Relaxed structures: Fe4Ti3Si

Hydrostatic pressure was applied to Fe4Ti3Si. The atoms and the lattice relaxed at each pressure.

Fe4Ti3Si (Im-3m), relaxed in mBEEF (VASP):
{"group": "Im-3m", "cell": {"a": 5.749}, "sites": [["Fe", "8c", 0.25, 0.25, 0.25], ["Si", "2a", 0, 0, 0], ["Ti", "6b", 0, 0, 0.5]]}

Fe4Ti3Si (Im-3m), at 5 GPa, relaxed in r2SCAN (VASP):
{"group": "Im-3m", "cell": {"a": 5.721}, "sites": [["Fe", "8c", 0.25, 0.25, 0.25], ["Si", "2a", 0, 0, 0], ["Ti", "6b", 0, 0, 0.5]]}

Fe4Ti3Si (Im-3m), at 5 GPa, relaxed in PBEsol (VASP):
{"group": "Im-3m", "cell": {"a": 5.683}, "sites": [["Fe", "8c", 0.25, 0.25, 0.25], ["Si", "2a", 0, 0, 0], ["Ti", "6b", 0, 0, 0.5]]}

Fe4Ti3Si (Im-3m), at 5 GPa, relaxed in mBEEF (VASP):
{"group": "Im-3m", "cell": {"a": 5.708}, "sites": [["Fe", "8c", 0.25, 0.25, 0.25], ["Si", "2a", 0, 0, 0], ["Ti", "6b", 0, 0, 0.5]]}

Fe4Ti3Si (Im-3m), at 10 GPa, relaxed in r2SCAN (VASP):
{"group": "Im-3m", "cell": {"a": 5.684}, "sites": [["Fe", "8c", 0.25, 0.25, 0.25], ["Si", "2a", 0, 0, 0], ["Ti", "6b", 0, 0, 0.5]]}

Fe4Ti3Si (Im-3m), at 10 GPa, relaxed in PBEsol (VASP):
{"group": "Im-3m", "cell": {"a": 5.647}, "sites": [["Fe", "8c", 0.25, 0.25, 0.25], ["Si", "2a", 0, 0, 0], ["Ti", "6b", 0, 0, 0.5]]}

Fe4Ti3Si (Im-3m), at 10 GPa, relaxed in mBEEF (VASP):
{"group": "Im-3m", "cell": {"a": 5.67}, "sites": [["Fe", "8c", 0.25, 0.25, 0.25], ["Si", "2a", 0, 0, 0], ["Ti", "6b", 0, 0, 0.5]]}

Fe4Ti3Si (Im-3m), at 15 GPa, relaxed in r2SCAN (VASP):
{"group": "Im-3m", "cell": {"a": 5.649}, "sites": [["Fe", "8c", 0.25, 0.25, 0.25], ["Si", "2a", 0, 0, 0], ["Ti", "6b", 0, 0, 0.5]]}

Fe4Ti3Si (Im-3m), at 15 GPa, relaxed in PBEsol (VASP):
{"group": "Im-3m", "cell": {"a": 5.613}, "sites": [["Fe", "8c", 0.25, 0.25, 0.25], ["Si", "2a", 0, 0, 0], ["Ti", "6b", 0, 0, 0.5]]}

Fe4Ti3Si (Im-3m), at 15 GPa, relaxed in mBEEF (VASP):
{"group": "Im-3m", "cell": {"a": 5.635}, "sites": [["Fe", "8c", 0.25, 0.25, 0.25], ["Si", "2a", 0, 0, 0], ["Ti", "6b", 0, 0, 0.5]]}
